Relaxed point defects in HgCd4S5 (R3m)

Each is one defect in a periodic cell, named by the atoms that it adds and removes. Nearby atoms may have rearranged, and its site needn't be the most stable one. Unless it was free, the lattice is the bulk crystal's, which may come from another functional.

One interstitial Fe atom (Cd28FeHg7S35, charge +4, atomic moments summing to 3.7 μB), relaxed in r2SCAN+rVV10:
71
Lattice="-8.2884 -7.1779 0 2.0721 -10.7669 0 0 -2.3926 16.8995" pbc="T T T"
Hg -5.997 -10.96 0.138
Hg -4.183 -7.202 0.122
Hg -8.059 -7.092 0.147
Hg -2.186 -3.853 0.142
Hg -4.44 -14.521 0.162
Hg -2.324 -10.54 0.188
Hg -0.063 -6.84 0.169
S -6.23 -17.927 2.592
S -4.112 -14.3 2.579
S -6.285 -10.752 2.569
S -2.086 -10.757 2.614
S -4.161 -7.176 2.595
S 0.007 -7.22 2.586
S -2.078 -3.595 2.587
Cd -6.166 -15.536 3.436
Cd -0.004 -11.97 3.407
Cd -4.192 -11.911 3.447
Cd -6.233 -8.362 3.438
Cd -4.142 -4.792 3.443
Cd -2.094 -8.362 3.457
Cd -0.03 -4.827 3.454
S -6.223 -15.548 5.933
S -4.15 -11.964 5.947
S -0.013 -11.968 5.921
S -6.239 -8.387 5.941
S -4.155 -4.781 5.948
S -2.084 -8.354 5.957
S -0.016 -4.783 5.954
Cd -0.011 -9.574 6.74
Cd -4.157 -16.756 6.751
Cd -6.227 -13.159 6.76
Cd -2.077 -13.158 6.779
Cd -4.156 -9.567 6.757
Cd -2.089 -5.968 6.799
Cd -0.026 -2.391 6.785
S -4.146 -16.759 9.271
S -6.215 -13.166 9.279
S -2.07 -13.165 9.321
S -4.149 -9.582 9.275
S -0.001 -9.574 9.262
S -2.077 -5.982 9.336
S -0.011 -2.406 9.323
Cd -6.225 -17.937 10.06
Cd -4.157 -14.375 10.066
Cd -6.211 -10.781 10.074
Cd -2.072 -10.754 10.065
Cd -4.165 -7.197 10.07
Cd 0.011 -7.191 10.068
Cd -2.08 -3.594 10.057
S -6.185 -17.951 12.601
S -4.167 -14.356 12.607
S -6.188 -10.774 12.611
S -2.092 -10.763 12.603
S -4.153 -7.227 12.607
S -0.006 -7.215 12.61
S -0.004 -14.37 12.862
Cd -2.223 -15.666 13.395
Cd -6.219 -15.57 13.365
Cd -4.127 -11.982 13.386
Cd 0.003 -11.802 13.39
Cd -6.224 -8.402 13.396
Cd -2.076 -8.381 13.386
Cd 0.154 -4.884 13.414
Fe -0.025 -14.356 15.234
S -6.257 -15.586 15.925
S -4.264 -11.916 15.93
S -2.135 -8.474 15.93
S -6.147 -8.338 15.937
S -1.932 -15.414 15.968
S -0.01 -12.175 15.965
S -0.206 -4.708 15.981

One interstitial Fe atom (Cd28FeHg7S35, atomic moments summing to 2 μB), loosely relaxed in r2SCAN+rVV10:
71
Lattice="-8.2884 -7.1779 0 2.0721 -10.7669 0 0 -2.3926 16.8995" pbc="T T T"
Hg -4.126 -14.329 1.131
S -4.165 -7.164 2.435
S -6.213 -17.935 2.467
S -6.197 -10.789 2.472
S -2.084 -10.799 2.459
S 0.018 -7.193 2.474
S -2.088 -3.6 2.475
Cd -2.089 -8.383 3.246
Cd 0.003 -11.977 3.295
Cd -6.216 -8.38 3.291
Cd 0.007 -4.794 3.286
Cd -6.391 -15.669 3.532
S -4.146 -14.373 3.497
Cd -4.14 -11.779 3.531
Cd -3.968 -4.907 3.522
S -0.009 -11.985 5.836
S -6.222 -8.363 5.833
S -2.08 -8.38 5.806
S 0.028 -4.793 5.829
S -4.065 -4.846 6.044
S -6.302 -15.607 6.052
S -4.132 -11.887 6.05
Cd -4.148 -16.761 6.72
Cd -6.213 -13.167 6.717
Cd -2.057 -13.179 6.725
Cd 0.005 -2.404 6.659
Cd -0.107 -9.64 6.767
Cd -4.149 -9.473 6.769
Cd -1.962 -6.04 6.761
S -6.223 -13.165 9.249
S 0.005 -2.397 9.191
S -4.146 -16.755 9.254
S -2.054 -13.159 9.258
S -4.153 -9.552 9.286
S -0.046 -9.583 9.284
S -2.032 -5.988 9.278
Cd -6.234 -17.958 10.019
Cd -4.137 -14.352 10.04
Cd -6.229 -10.774 10.055
Cd -2.105 -10.785 10.119
Cd -4.127 -7.155 10.065
Cd 0.022 -7.195 10.109
Cd -2.047 -3.586 10.064
S -6.238 -17.971 12.548
S -4.137 -14.346 12.569
S -6.227 -10.813 12.584
S -2.083 -10.77 12.642
S -4.12 -7.189 12.587
S -0.015 -7.166 12.632
S -2.031 -3.58 12.593
Cd -6.227 -15.565 13.325
Cd -2.032 -15.542 13.34
Cd -6.215 -8.418 13.31
Cd -4.15 -11.973 13.461
Cd -0.007 -11.967 13.456
Cd -2.068 -8.384 13.485
Cd 0.003 -4.788 13.505
Fe -4.144 -16.681 15.618
S -6.232 -8.142 15.831
S -6.101 -15.642 15.871
S -2.228 -15.576 15.876
S -0.004 -11.997 15.981
S -4.202 -11.912 15.984
S -2.048 -8.325 16.008
S 0.006 -4.754 16.028
Hg -4.209 -9.465 16.723
Hg -6.227 -13.251 16.779
Hg -2.129 -13.144 16.771
Hg 0.029 -9.579 16.782
Hg -8.181 -9.492 16.778
Hg -2.155 -5.892 16.779

One interstitial Fe atom (Cd28FeHg7S35, charge +1, atomic moments summing to 2.9 μB), relaxed in r2SCAN+rVV10:
71
Lattice="-8.2884 -7.1779 0 2.0721 -10.7669 0 0 -2.3926 16.8995" pbc="T T T"
Hg -4.141 -14.337 1.054
S -6.202 -17.933 2.45
S -2.072 -10.804 2.444
S -4.16 -7.176 2.441
S -6.199 -10.797 2.484
S 0.018 -7.193 2.483
S -2.08 -3.599 2.483
Cd 0.017 -11.973 3.306
Cd -6.219 -8.382 3.306
Cd -2.086 -8.393 3.27
Cd 0.005 -4.798 3.317
S -4.141 -14.37 3.384
Cd -6.392 -15.676 3.54
Cd -4.126 -11.767 3.538
Cd -3.959 -4.914 3.523
S -0.004 -11.978 5.835
S -6.225 -8.37 5.835
S -2.08 -8.385 5.814
S 0.018 -4.794 5.845
S -6.285 -15.595 6.041
S -4.131 -11.902 6.039
S -4.082 -4.839 6.029
Cd -4.148 -16.771 6.732
Cd -6.218 -13.159 6.733
Cd -2.047 -13.175 6.73
Cd 0.001 -2.403 6.676
Cd -0.092 -9.631 6.769
Cd -4.152 -9.485 6.77
Cd -1.983 -6.039 6.764
S 0.002 -2.398 9.205
S -4.146 -16.758 9.264
S -6.219 -13.155 9.263
S -2.053 -13.162 9.26
S -4.154 -9.553 9.286
S -0.036 -9.584 9.285
S -2.042 -5.992 9.28
Cd -6.231 -17.96 10.026
Cd -4.136 -14.355 10.033
Cd -6.229 -10.765 10.065
Cd -2.102 -10.783 10.096
Cd -4.131 -7.161 10.07
Cd 0.021 -7.193 10.089
Cd -2.05 -3.593 10.06
S -6.233 -17.958 12.569
S -4.142 -14.349 12.579
S -6.23 -10.785 12.606
S -2.087 -10.765 12.626
S -4.126 -7.18 12.605
S -0.021 -7.155 12.62
S -2.034 -3.578 12.6
Cd -6.246 -15.546 13.313
Cd -2.032 -15.528 13.325
Cd -6.216 -8.399 13.324
Cd -4.152 -11.967 13.425
Cd -0.016 -11.96 13.419
Cd -2.064 -8.385 13.448
Cd 0.004 -4.784 13.481
Fe -4.155 -16.695 15.507
S -6.128 -15.629 15.887
S -2.204 -15.619 15.904
S -6.207 -8.156 15.908
S -0.036 -11.998 15.955
S -4.208 -11.908 15.959
S -2.017 -8.331 15.979
S 0.013 -4.759 16.013
Hg -6.192 -20.275 16.785
Hg -6.219 -13.195 16.836
Hg -2.161 -13.127 16.788
Hg 0.014 -9.608 16.832
Hg -4.134 -9.474 16.767
Hg -2.115 -5.926 16.823

One interstitial Fe atom (Cd28FeHg7S35, charge +3, atomic moments summing to 4.5 μB), relaxed in r2SCAN+rVV10:
71
Lattice="-8.2884 -7.1779 0 2.0721 -10.7669 0 0 -2.3926 16.8995" pbc="T T T"
Hg -6.005 -10.927 0.126
Hg -4.169 -7.194 0.127
Hg -8.045 -7.076 0.146
Hg -2.194 -3.856 0.143
Hg -4.431 -14.503 0.151
Hg -2.298 -10.544 0.168
Hg -0.043 -6.842 0.169
S -6.242 -17.923 2.587
S -4.12 -14.298 2.571
S -6.302 -10.752 2.559
S -2.099 -10.756 2.599
S -4.176 -7.174 2.596
S -0.005 -7.223 2.583
S -2.089 -3.592 2.584
Cd -6.174 -15.531 3.444
Cd -0.019 -11.965 3.415
Cd -4.207 -11.905 3.444
Cd -6.251 -8.365 3.447
Cd -2.111 -8.364 3.46
Cd -4.154 -4.789 3.454
Cd -0.043 -4.828 3.461
S -6.231 -15.547 5.932
S -4.156 -11.965 5.937
S -0.019 -11.969 5.92
S -6.247 -8.387 5.943
S -2.092 -8.358 5.954
S -4.161 -4.781 5.95
S -0.023 -4.785 5.952
Cd -4.162 -16.756 6.746
Cd -0.018 -9.576 6.735
Cd -6.23 -13.159 6.756
Cd -2.084 -13.158 6.775
Cd -4.163 -9.572 6.752
Cd -2.093 -5.974 6.793
Cd -0.03 -2.395 6.78
S -4.151 -16.761 9.269
S -6.22 -13.169 9.278
S -2.077 -13.168 9.32
S -4.155 -9.586 9.274
S -0.009 -9.579 9.262
S -2.083 -5.99 9.336
S -0.014 -2.408 9.325
Cd -6.226 -17.94 10.036
Cd -4.161 -14.38 10.048
Cd -2.076 -10.76 10.048
Cd -4.17 -7.205 10.048
Cd 0.011 -7.198 10.049
Cd -2.083 -3.601 10.023
Cd -6.211 -10.79 10.059
S -6.184 -17.954 12.59
S -4.167 -14.356 12.602
S -6.192 -10.777 12.608
S -2.096 -10.764 12.598
S -4.152 -7.229 12.598
S -0.008 -7.217 12.603
S -0.002 -14.371 12.864
Cd -2.225 -15.669 13.38
Cd -6.219 -15.575 13.353
Cd -4.129 -11.985 13.38
Cd 0.004 -11.797 13.376
Cd -6.221 -8.407 13.385
Cd -2.076 -8.383 13.377
Cd 0.153 -4.89 13.409
Fe -0.017 -14.356 15.226
S -6.252 -15.571 15.916
S -4.252 -11.909 15.925
S -2.121 -8.474 15.925
S -6.134 -8.327 15.929
S -1.93 -15.416 15.958
S 0.002 -12.168 15.954
S -0.202 -4.702 15.981
